Relaxed structures: Fm-3m PbSe(110) on P21/c As2Se3(010)

2 cells of PbSe(110) on 1 of As2Se3(010), with [1-10] along [100]; the film is strained by −0.6% and −1.6% in the plane and +1.0% along its normal. The learned potential PET-MAD placed the film on the substrate, for up to three pairs of terminations. DFT then relaxed up to 6 Å on each side of the interface, with the rest of the substrate held and the rest of the film rigid, and the same atoms of each slab alone.

The strained slab of Fm-3m PbSe(110) alone (22 Pb and 22 Se atoms), relaxed in r2SCAN+rVV10:
44
Lattice="4.3063 0 0 -0.1093 12.1222 0 0 0 35.84" pbc="T T F"
Se 2.373 2.389 7.029
Se 2.318 8.45 7.029
Pb 2.357 5.224 7.114
Pb 2.302 11.286 7.115
Pb 0.222 2.317 9
Se 0.202 5.372 9.047
Pb 0.168 8.378 9
Se 0.147 11.433 9.047
Se 2.375 2.369 11.41
Pb 2.352 5.332 11.442
Se 2.321 8.43 11.41
Pb 2.297 11.393 11.442
Pb 0.224 2.341 13.53
Se 0.197 5.372 13.53
Pb 0.17 8.402 13.53
Se 0.142 11.433 13.53
Se 2.378 2.341 15.726
Pb 2.35 5.372 15.726
Se 2.323 8.402 15.726
Pb 2.296 11.433 15.726
Pb 0.224 2.341 17.92
Se 0.197 5.372 17.92
Pb 0.17 8.402 17.92
Se 0.142 11.433 17.92
Se 2.378 2.341 20.115
Pb 2.35 5.372 20.115
Se 2.323 8.402 20.115
Pb 2.296 11.433 20.115
Pb 0.224 2.341 22.31
Se 0.197 5.372 22.31
Pb 0.17 8.402 22.31
Se 0.142 11.433 22.31
Se 2.38 2.328 24.404
Pb 2.349 5.39 24.412
Se 2.325 8.389 24.404
Pb 2.295 11.451 24.412
Pb 0.226 2.351 26.825
Se 0.193 5.364 26.807
Pb 0.171 8.413 26.825
Se 0.138 11.425 26.807
Se 2.384 2.275 28.782
Pb 2.344 5.542 28.76
Se 2.329 8.336 28.782
Pb 2.289 11.603 28.76
